Relaxed surfaces of Cu3Ru4Ir2Pt3O24 (Cmmm)

Miller indices refer to the conventional cell with roughly a = 6.3 Å, b = 6.3 Å, c = 18.8 Å. A slab's termination, or an adsorbate's site, needn't be the most stable one. Unless it was free, the lattice is the bulk crystal's, which may come from another functional.

A (010) slab with H2O added as an adsorbate (9 Cu, 2 H, 6 Ir, 73 O, 9 Pt and 12 Ru atoms, net moment 9.7 μB), relaxed in r2SCAN with the first 66 atoms held:
111
Lattice="6.3569 0 0 0 18.566 0 0 0 23.4043" pbc="T T F"
O 0 1.773 5.865
O 0 16.793 5.865
O 0 7.672 6.03
O 0 10.894 6.03
O 0 4.564 6.081
O 0 14.002 6.081
Cu 0 0 6.325
O 1.968 0 6.907
O 4.389 0 6.907
O 1.975 9.283 7.019
O 4.382 9.283 7.019
O 1.981 3.012 7.142
O 4.376 3.012 7.142
O 1.939 6.107 7.11
O 4.418 6.107 7.11
O 1.939 12.459 7.11
O 4.418 12.459 7.11
O 1.981 15.554 7.142
O 4.376 15.554 7.142
Ru 0 3.014 7.167
Cu 3.178 4.565 7.225
Ir 0 6.132 7.231
Pt 3.178 7.677 7.182
Pt 0 9.283 7.208
Pt 3.178 10.889 7.182
Ir 0 12.434 7.231
Cu 3.178 14.001 7.225
Ru 0 15.552 7.167
Ru 3.178 1.509 7.355
Ru 3.178 17.057 7.355
O 0 4.586 8.446
O 0 13.98 8.446
O 0 7.681 8.459
O 0 10.885 8.459
O 0 1.75 8.587
O 0 16.816 8.587
O 3.178 1.515 9.16
O 3.178 7.708 9.244
O 3.178 10.858 9.244
O 3.178 17.051 9.16
O 3.178 4.597 9.255
O 3.178 13.969 9.255
O 1.184 0 10.452
Cu 3.178 0 10.452
O 5.173 0 10.452
Ru 0 1.553 10.452
O 1.322 3.025 10.452
O 5.035 3.025 10.452
Ru 3.178 3.112 10.452
Cu 0 4.568 10.452
O 1.26 6.134 10.452
Ir 3.178 6.145 10.452
O 5.097 6.134 10.452
Pt 0 7.68 10.452
O 1.21 9.283 10.452
Pt 3.178 9.283 10.452
O 5.147 9.283 10.452
Pt 0 10.886 10.452
O 1.26 12.432 10.452
Ir 3.178 12.421 10.452
O 5.097 12.432 10.452
Cu 0 13.998 10.452
O 1.322 15.541 10.452
Ru 3.178 15.454 10.452
O 5.035 15.541 10.452
Ru 0 17.013 10.452
O 3.136 7.697 11.648
O 3.162 13.974 11.646
O 3.179 1.512 11.745
O 3.175 4.597 11.651
O 3.113 10.864 11.683
O 3.173 17.05 11.746
O 0.004 1.739 12.317
O 0.013 16.827 12.315
O 0.083 7.663 12.44
O 0.068 10.884 12.447
O 0.069 13.992 12.441
O 0.028 4.567 12.462
Ru 3.182 1.499 13.55
O 4.419 9.232 13.504
Ir 0.034 12.468 13.64
O 4.447 12.459 13.627
Ru 3.19 17.052 13.552
Ru 0.003 2.997 13.738
Cu 3.187 4.547 13.685
Ir 0.017 6.102 13.681
Pt 3.199 7.64 13.72
Pt 0.029 9.23 13.665
Pt 3.235 10.852 13.694
Cu 3.196 13.99 13.671
O 4.396 15.548 13.737
Ru 0.011 15.56 13.726
O 1.988 2.998 13.773
O 4.385 2.998 13.757
O 4.438 6.077 13.761
O 2 15.553 13.789
O 1.952 6.083 13.865
O 2.009 9.245 13.898
O 1.983 12.437 13.856
O 1.969 18.56 13.997
O 4.393 18.56 14.007
Cu 0.011 18.561 14.581
O 0.001 4.544 14.833
O 0.002 14.002 14.806
O 6.321 7.654 14.863
O 6.306 10.825 14.943
O 0.005 1.764 15.047
O 0.004 16.788 15.035
H 5.424 10.817 15.396
O 3.612 10.762 15.622
H 3.076 11.434 16.063

A (010) slab with H2O added as an adsorbate (9 Cu, 2 H, 6 Ir, 73 O, 9 Pt and 12 Ru atoms, net moment 10.5 μB), relaxed in r2SCAN with the first 66 atoms held:
111
Lattice="6.3569 0 0 0 18.566 0 0 0 23.4043" pbc="T T F"
O 0 1.773 5.865
O 0 16.793 5.865
O 0 7.672 6.03
O 0 10.894 6.03
O 0 4.564 6.081
O 0 14.002 6.081
Cu 0 0 6.325
O 1.968 0 6.907
O 4.389 0 6.907
O 1.975 9.283 7.019
O 4.382 9.283 7.019
O 1.981 3.012 7.142
O 4.376 3.012 7.142
O 1.939 6.107 7.11
O 4.418 6.107 7.11
O 1.939 12.459 7.11
O 4.418 12.459 7.11
O 1.981 15.554 7.142
O 4.376 15.554 7.142
Ru 0 3.014 7.167
Cu 3.178 4.565 7.225
Ir 0 6.132 7.231
Pt 3.178 7.677 7.182
Pt 0 9.283 7.208
Pt 3.178 10.889 7.182
Ir 0 12.434 7.231
Cu 3.178 14.001 7.225
Ru 0 15.552 7.167
Ru 3.178 1.509 7.355
Ru 3.178 17.057 7.355
O 0 4.586 8.446
O 0 13.98 8.446
O 0 7.681 8.459
O 0 10.885 8.459
O 0 1.75 8.587
O 0 16.816 8.587
O 3.178 1.515 9.16
O 3.178 7.708 9.244
O 3.178 10.858 9.244
O 3.178 17.051 9.16
O 3.178 4.597 9.255
O 3.178 13.969 9.255
O 1.184 0 10.452
Cu 3.178 0 10.452
O 5.173 0 10.452
Ru 0 1.553 10.452
O 1.322 3.025 10.452
O 5.035 3.025 10.452
Ru 3.178 3.112 10.452
Cu 0 4.568 10.452
O 1.26 6.134 10.452
Ir 3.178 6.145 10.452
O 5.097 6.134 10.452
Pt 0 7.68 10.452
O 1.21 9.283 10.452
Pt 3.178 9.283 10.452
O 5.147 9.283 10.452
Pt 0 10.886 10.452
O 1.26 12.432 10.452
Ir 3.178 12.421 10.452
O 5.097 12.432 10.452
Cu 0 13.998 10.452
O 1.322 15.541 10.452
Ru 3.178 15.454 10.452
O 5.035 15.541 10.452
Ru 0 17.013 10.452
O 3.159 13.962 11.644
O 3.173 1.548 11.693
O 3.176 4.6 11.651
O 3.167 7.707 11.661
O 3.172 10.858 11.662
O 3.147 17.014 11.724
O 0.025 1.607 12.37
O 0.006 7.675 12.449
O 0.01 10.884 12.449
O 0.036 16.959 12.369
O 0.012 4.573 12.475
O 0.035 13.986 12.47
Ru 3.197 1.541 13.507
O 4.436 0.032 13.65
O 4.416 15.507 13.644
Ru 3.216 17.033 13.574
Cu 0.029 0.007 13.708
Cu 3.19 4.574 13.673
Ir 0.011 6.129 13.682
Pt 3.191 7.675 13.727
Pt 0.012 9.279 13.7
Pt 3.192 10.885 13.727
Ir 0.014 12.427 13.683
Cu 3.189 13.988 13.65
O 1.99 0.017 13.772
Ru 0.016 3.019 13.791
O 1.984 3.018 13.779
O 4.401 3.025 13.75
O 1.947 6.106 13.803
O 4.433 6.106 13.801
O 1.953 12.457 13.809
O 4.435 12.452 13.795
Ru 0.021 15.532 13.761
O 1.983 15.556 13.822
O 1.987 9.28 13.89
O 4.395 9.279 13.888
O -0.001 1.628 14.925
O 0.01 4.558 14.868
O 0.013 7.672 14.881
O 0.019 10.886 14.882
O 0 14.001 14.863
O 6.253 16.933 14.941
O 3.622 17.128 15.71
H 4.611 17.059 15.689
H 3.286 16.362 16.192

A (010) slab (9 Cu, 6 Ir, 72 O, 9 Pt and 12 Ru atoms, net moment 10.2 μB), relaxed in r2SCAN with the first 66 atoms held:
108
Lattice="6.3569 0 0 0 18.566 0 0 0 23.4043" pbc="T T F"
O 0 1.773 5.865
O 0 16.793 5.865
O 0 7.672 6.03
O 0 10.894 6.03
O 0 4.564 6.081
O 0 14.002 6.081
Cu 0 0 6.325
O 1.968 0 6.907
O 4.389 0 6.907
O 1.975 9.283 7.019
O 4.382 9.283 7.019
O 1.981 3.012 7.142
O 4.376 3.012 7.142
O 1.939 6.107 7.11
O 4.418 6.107 7.11
O 1.939 12.459 7.11
O 4.418 12.459 7.11
O 1.981 15.554 7.142
O 4.376 15.554 7.142
Ru 0 3.014 7.167
Cu 3.178 4.565 7.225
Ir 0 6.132 7.231
Pt 3.178 7.677 7.182
Pt 0 9.283 7.208
Pt 3.178 10.889 7.182
Ir 0 12.434 7.231
Cu 3.178 14.001 7.225
Ru 0 15.552 7.167
Ru 3.178 1.509 7.355
Ru 3.178 17.057 7.355
O 0 4.586 8.446
O 0 13.98 8.446
O 0 7.681 8.459
O 0 10.885 8.459
O 0 1.75 8.587
O 0 16.816 8.587
O 3.178 1.515 9.16
O 3.178 7.708 9.244
O 3.178 10.858 9.244
O 3.178 17.051 9.16
O 3.178 4.597 9.255
O 3.178 13.969 9.255
O 1.184 0 10.452
Cu 3.178 0 10.452
O 5.173 0 10.452
Ru 0 1.553 10.452
O 1.322 3.025 10.452
O 5.035 3.025 10.452
Ru 3.178 3.112 10.452
Cu 0 4.568 10.452
O 1.26 6.134 10.452
Ir 3.178 6.145 10.452
O 5.097 6.134 10.452
Pt 0 7.68 10.452
O 1.21 9.283 10.452
Pt 3.178 9.283 10.452
O 5.147 9.283 10.452
Pt 0 10.886 10.452
O 1.26 12.432 10.452
Ir 3.178 12.421 10.452
O 5.097 12.432 10.452
Cu 0 13.998 10.452
O 1.322 15.541 10.452
Ru 3.178 15.454 10.452
O 5.035 15.541 10.452
Ru 0 17.013 10.452
O 3.179 1.538 11.707
O 3.178 4.601 11.651
O 3.165 7.707 11.662
O 3.17 10.859 11.662
O 3.176 13.965 11.651
O 3.176 17.027 11.708
O 0.004 1.603 12.373
O 0.002 7.676 12.448
O 0.003 10.889 12.448
O 0.005 16.962 12.373
O 0.005 4.573 12.474
O 0.007 13.99 12.474
Ru 3.184 1.539 13.521
Ru 3.185 17.025 13.521
Cu 0.006 -0.001 13.725
Cu 3.183 4.574 13.674
Ir 0.006 6.129 13.68
Pt 3.186 7.676 13.724
Pt 0.007 9.282 13.696
Pt 3.186 10.887 13.723
Ir 0.007 12.435 13.681
Cu 3.184 13.989 13.674
O 1.973 -0.001 13.771
O 4.396 -0.001 13.763
Ru 0.005 3.014 13.793
O 1.974 3.02 13.769
O 4.391 3.022 13.764
O 1.941 6.107 13.8
O 4.428 6.107 13.801
O 1.943 12.457 13.8
O 4.429 12.456 13.802
Ru 0.006 15.549 13.792
O 1.976 15.544 13.771
O 4.393 15.542 13.759
O 1.982 9.283 13.886
O 4.389 9.282 13.886
O 0.001 1.631 14.932
O 0.006 4.557 14.864
O 0.008 7.674 14.875
O 0.009 10.889 14.876
O 0.007 14.007 14.864
O 0.001 16.932 14.931

A (010) slab with NH3 added as an adsorbate (9 Cu, 3 H, 6 Ir, 1 N, 72 O, 9 Pt and 12 Ru atoms, net moment 9.6 μB), relaxed in r2SCAN with the first 66 atoms held:
112
Lattice="6.3569 0 0 0 18.566 0 0 0 23.4043" pbc="T T F"
O 0 1.773 5.865
O 0 16.793 5.865
O 0 7.672 6.03
O 0 10.894 6.03
O 0 4.564 6.081
O 0 14.002 6.081
Cu 0 0 6.325
O 1.968 0 6.907
O 4.389 0 6.907
O 1.975 9.283 7.019
O 4.382 9.283 7.019
O 1.981 3.012 7.142
O 4.376 3.012 7.142
O 1.939 6.107 7.11
O 4.418 6.107 7.11
O 1.939 12.459 7.11
O 4.418 12.459 7.11
O 1.981 15.554 7.142
O 4.376 15.554 7.142
Ru 0 3.014 7.167
Cu 3.178 4.565 7.225
Ir 0 6.132 7.231
Pt 3.178 7.677 7.182
Pt 0 9.283 7.208
Pt 3.178 10.889 7.182
Ir 0 12.434 7.231
Cu 3.178 14.001 7.225
Ru 0 15.552 7.167
Ru 3.178 1.509 7.355
Ru 3.178 17.057 7.355
O 0 4.586 8.446
O 0 13.98 8.446
O 0 7.681 8.459
O 0 10.885 8.459
O 0 1.75 8.587
O 0 16.816 8.587
O 3.178 1.515 9.16
O 3.178 7.708 9.244
O 3.178 10.858 9.244
O 3.178 17.051 9.16
O 3.178 4.597 9.255
O 3.178 13.969 9.255
O 1.184 0 10.452
Cu 3.178 0 10.452
O 5.173 0 10.452
Ru 0 1.553 10.452
O 1.322 3.025 10.452
O 5.035 3.025 10.452
Ru 3.178 3.112 10.452
Cu 0 4.568 10.452
O 1.26 6.134 10.452
Ir 3.178 6.145 10.452
O 5.097 6.134 10.452
Pt 0 7.68 10.452
O 1.21 9.283 10.452
Pt 3.178 9.283 10.452
O 5.147 9.283 10.452
Pt 0 10.886 10.452
O 1.26 12.432 10.452
Ir 3.178 12.421 10.452
O 5.097 12.432 10.452
Cu 0 13.998 10.452
O 1.322 15.541 10.452
Ru 3.178 15.454 10.452
O 5.035 15.541 10.452
Ru 0 17.013 10.452
O 3.222 7.701 11.647
O 3.194 13.976 11.639
O 3.178 1.512 11.745
O 3.183 4.597 11.651
O 3.246 10.86 11.692
O 3.182 17.049 11.746
O 6.35 1.743 12.317
O 6.347 16.819 12.318
O 6.293 7.662 12.441
O 6.29 10.882 12.437
O 6.307 13.988 12.449
O 6.331 4.574 12.464
Ru 3.174 1.499 13.55
O 1.942 9.243 13.557
O 1.919 12.47 13.639
Ru 3.17 17.053 13.551
Ru 6.352 3.002 13.739
Cu 3.17 4.546 13.683
Ir 6.34 6.114 13.679
Pt 3.159 7.636 13.719
Pt 6.326 9.265 13.672
Pt 3.133 10.866 13.679
Ir 6.325 12.434 13.655
Cu 3.163 14.006 13.657
O 1.967 15.547 13.749
Ru 6.349 15.547 13.727
O 1.972 2.999 13.761
O 4.369 3.001 13.774
O 1.921 6.076 13.769
O 4.372 12.456 13.826
O 4.362 15.552 13.785
O 4.405 6.087 13.865
O 4.351 9.254 13.938
O 1.963 18.559 14.006
O 4.387 18.559 14
Cu 6.35 18.555 14.574
O 6.354 4.55 14.835
O 6.354 13.982 14.82
O 0.033 7.673 14.87
O 0.059 10.867 14.881
O 6.352 1.761 15.042
O 6.354 16.781 15.039
N 2.863 10.869 15.698
H 1.839 10.851 15.819
H 3.299 10.047 16.105
H 3.265 11.706 16.109

A (010) slab (9 Cu, 6 Ir, 72 O, 9 Pt and 12 Ru atoms, net moment 8.6 μB), relaxed in r2SCAN with the first 66 atoms held:
108
Lattice="6.3569 0 0 0 18.566 0 0 0 23.4043" pbc="T T F"
O 0 1.773 5.865
O 0 16.793 5.865
O 0 7.672 6.03
O 0 10.894 6.03
O 0 4.564 6.081
O 0 14.002 6.081
Cu 0 0 6.325
O 1.968 0 6.907
O 4.389 0 6.907
O 1.975 9.283 7.019
O 4.382 9.283 7.019
O 1.981 3.012 7.142
O 4.376 3.012 7.142
O 1.939 6.107 7.11
O 4.418 6.107 7.11
O 1.939 12.459 7.11
O 4.418 12.459 7.11
O 1.981 15.554 7.142
O 4.376 15.554 7.142
Ru 0 3.014 7.167
Cu 3.178 4.565 7.225
Ir 0 6.132 7.231
Pt 3.178 7.677 7.182
Pt 0 9.283 7.208
Pt 3.178 10.889 7.182
Ir 0 12.434 7.231
Cu 3.178 14.001 7.225
Ru 0 15.552 7.167
Ru 3.178 1.509 7.355
Ru 3.178 17.057 7.355
O 0 4.586 8.446
O 0 13.98 8.446
O 0 7.681 8.459
O 0 10.885 8.459
O 0 1.75 8.587
O 0 16.816 8.587
O 3.178 1.515 9.16
O 3.178 7.708 9.244
O 3.178 10.858 9.244
O 3.178 17.051 9.16
O 3.178 4.597 9.255
O 3.178 13.969 9.255
O 1.184 0 10.452
Cu 3.178 0 10.452
O 5.173 0 10.452
Ru 0 1.553 10.452
O 1.322 3.025 10.452
O 5.035 3.025 10.452
Ru 3.178 3.112 10.452
Cu 0 4.568 10.452
O 1.26 6.134 10.452
Ir 3.178 6.145 10.452
O 5.097 6.134 10.452
Pt 0 7.68 10.452
O 1.21 9.283 10.452
Pt 3.178 9.283 10.452
O 5.147 9.283 10.452
Pt 0 10.886 10.452
O 1.26 12.432 10.452
Ir 3.178 12.421 10.452
O 5.097 12.432 10.452
Cu 0 13.998 10.452
O 1.322 15.541 10.452
Ru 3.178 15.454 10.452
O 5.035 15.541 10.452
Ru 0 17.013 10.452
O 3.178 4.597 11.649
O 3.177 13.968 11.649
O 3.178 1.515 11.744
O 3.185 7.708 11.661
O 3.209 10.859 11.661
O 3.178 17.051 11.744
O 6.355 1.751 12.317
O 6.355 16.816 12.317
O 6.356 7.681 12.446
O 0.002 10.885 12.445
O 6.355 4.586 12.458
O 6.354 13.98 12.458
Ru 3.176 1.51 13.55
Ru 3.175 17.057 13.55
Ru 6.354 3.014 13.737
Cu 3.174 4.566 13.679
Ir 6.352 6.131 13.674
Pt 3.172 7.677 13.722
Pt 6.35 9.283 13.696
Pt 3.169 10.889 13.721
Ir 6.35 12.435 13.674
Cu 3.174 14.001 13.679
Ru 6.353 15.553 13.737
O 1.977 3.012 13.762
O 4.373 3.012 13.761
O 1.933 6.106 13.797
O 4.414 6.107 13.792
O 1.932 12.459 13.796
O 4.412 12.46 13.792
O 1.977 15.554 13.761
O 4.372 15.555 13.762
O 1.968 9.283 13.887
O 4.374 9.284 13.882
O 1.964 0 13.996
O 4.386 0 13.996
Cu 6.356 0 14.578
O 6.351 4.563 14.823
O 6.35 14.004 14.823
O 6.349 7.672 14.874
O 6.349 10.894 14.874
O 6.353 1.773 15.038
O 6.353 16.793 15.038
